Relaxed surfaces of Sn3Ni17Cd6 (P-3)

Miller indices refer to the conventional cell with roughly a = 5.1 Å, c = 15.9 Å. A slab's termination, or an adsorbate's site, needn't be the most stable one. Unless it was free, the lattice is the bulk crystal's, which may come from another functional.

A (0001) slab with H added as an adsorbate (12 Cd, 1 H, 34 Ni and 6 Sn atoms, net moment 0.1 μB), relaxed in RPBE with the first 45 atoms held:
53
Lattice="5.2741 0 0 -2.637 4.5675 0 0 0 43.6369" pbc="T T F"
Cd -0.858 1.568 5.88
Cd 1.708 3.04 5.88
Cd -0.85 4.526 5.88
Ni 3.964 0.655 8.314
Ni 1.222 0.807 8.314
Ni 0 3.045 8.295
Ni 2.725 3.105 8.314
Sn 2.637 1.522 10.396
Ni -0.018 1.567 10.381
Ni -1.27 3.8 10.381
Ni 1.289 3.768 10.381
Sn 0 0 12.573
Ni 2.637 0 12.573
Ni -1.319 2.284 12.573
Ni 1.319 2.284 12.573
Ni 1.348 0.8 14.765
Ni 3.907 0.768 14.765
Sn 0 3.045 14.751
Ni 2.655 3 14.765
Ni -0.097 1.461 16.828
Ni 1.42 3.753 16.828
Ni -1.323 3.921 16.828
Ni 2.637 1.522 16.88
Cd 3.489 0.035 19.206
Cd 0.923 1.529 19.206
Cd 3.5 3.004 19.206
Cd -0.863 1.563 21.93
Cd 1.714 3.039 21.93
Cd -0.852 4.533 21.93
Ni 3.96 0.646 24.309
Ni 1.217 0.815 24.309
Ni 0 3.045 24.257
Ni 2.734 3.106 24.309
Sn 2.637 1.522 26.386
Ni -0.018 1.567 26.372
Ni -1.27 3.8 26.372
Ni 1.289 3.768 26.372
Sn 0 0 28.564
Ni 2.637 0 28.564
Ni -1.319 2.284 28.564
Ni 1.319 2.284 28.564
Sn 0 3.045 30.741
Ni 1.348 0.8 30.756
Ni 3.907 0.768 30.756
Ni 2.655 3 30.756
Ni -0.097 1.457 32.822
Ni 2.637 1.522 32.809
Ni 1.424 3.755 32.822
Ni -1.327 3.923 32.822
Cd 3.496 0.014 35.208
Cd 0.902 1.533 35.208
Cd 3.513 3.02 35.208
H 2.637 1.522 36.364

A (0001) slab with H added as an adsorbate (12 Cd, 1 H, 34 Ni and 6 Sn atoms, net moment 0.1 μB), relaxed in RPBE with the first 45 atoms held:
53
Lattice="5.2741 0 0 -2.637 4.5675 0 0 0 43.6369" pbc="T T F"
Cd -0.858 1.568 5.88
Cd 1.708 3.04 5.88
Cd -0.85 4.526 5.88
Ni 3.964 0.655 8.314
Ni 1.222 0.807 8.314
Ni 0 3.045 8.295
Ni 2.725 3.105 8.314
Sn 2.637 1.522 10.396
Ni -0.018 1.567 10.381
Ni -1.27 3.8 10.381
Ni 1.289 3.768 10.381
Sn 0 0 12.573
Ni 2.637 0 12.573
Ni -1.319 2.284 12.573
Ni 1.319 2.284 12.573
Ni 1.348 0.8 14.765
Ni 3.907 0.768 14.765
Sn 0 3.045 14.751
Ni 2.655 3 14.765
Ni -0.097 1.461 16.828
Ni 1.42 3.753 16.828
Ni -1.323 3.921 16.828
Ni 2.637 1.522 16.88
Cd 3.489 0.035 19.206
Cd 0.923 1.529 19.206
Cd 3.5 3.004 19.206
Cd -0.863 1.563 21.93
Cd 1.714 3.039 21.93
Cd -0.852 4.533 21.93
Ni 3.96 0.646 24.309
Ni 1.217 0.815 24.309
Ni 0 3.045 24.257
Ni 2.734 3.106 24.309
Sn 2.637 1.522 26.386
Ni -0.018 1.567 26.372
Ni -1.27 3.8 26.372
Ni 1.289 3.768 26.372
Sn 0 0 28.564
Ni 2.637 0 28.564
Ni -1.319 2.284 28.564
Ni 1.319 2.284 28.564
Sn 0 3.045 30.741
Ni 1.348 0.8 30.756
Ni 3.907 0.768 30.756
Ni 2.655 3 30.756
Ni -0.027 1.467 32.827
Ni 2.63 1.528 32.776
Ni 1.393 3.82 32.837
Ni -1.356 3.871 32.839
Cd 2.789 3.023 35.133
Cd 0.134 4.506 35.081
Cd 0.121 1.469 35.528
H 2.041 1.528 36.317

A (0001) slab (12 Cd, 34 Ni and 6 Sn atoms), relaxed in RPBE with the first 45 atoms held:
52
Lattice="5.2741 0 0 -2.637 4.5675 0 0 0 43.6369" pbc="T T F"
Cd -0.858 1.568 5.88
Cd 1.708 3.04 5.88
Cd -0.85 4.526 5.88
Ni 3.964 0.655 8.314
Ni 1.222 0.807 8.314
Ni 0 3.045 8.295
Ni 2.725 3.105 8.314
Sn 2.637 1.522 10.396
Ni -0.018 1.567 10.381
Ni -1.27 3.8 10.381
Ni 1.289 3.768 10.381
Sn 0 0 12.573
Ni 2.637 0 12.573
Ni -1.319 2.284 12.573
Ni 1.319 2.284 12.573
Ni 1.348 0.8 14.765
Ni 3.907 0.768 14.765
Sn 0 3.045 14.751
Ni 2.655 3 14.765
Ni -0.097 1.461 16.828
Ni 1.42 3.753 16.828
Ni -1.323 3.921 16.828
Ni 2.637 1.522 16.88
Cd 3.489 0.035 19.206
Cd 0.923 1.529 19.206
Cd 3.5 3.004 19.206
Cd -0.863 1.563 21.93
Cd 1.714 3.039 21.93
Cd -0.852 4.533 21.93
Ni 3.96 0.646 24.309
Ni 1.217 0.815 24.309
Ni 0 3.045 24.257
Ni 2.734 3.106 24.309
Sn 2.637 1.522 26.386
Ni -0.018 1.567 26.372
Ni -1.27 3.8 26.372
Ni 1.289 3.768 26.372
Sn 0 0 28.564
Ni 2.637 0 28.564
Ni -1.319 2.284 28.564
Ni 1.319 2.284 28.564
Sn 0 3.045 30.741
Ni 1.348 0.8 30.756
Ni 3.907 0.768 30.756
Ni 2.655 3 30.756
Ni -0.09 1.463 32.826
Ni 2.637 1.522 32.843
Ni 1.416 3.758 32.826
Ni -1.325 3.914 32.826
Cd 3.486 0.042 35.257
Cd 0.931 1.527 35.257
Cd 3.494 2.998 35.257
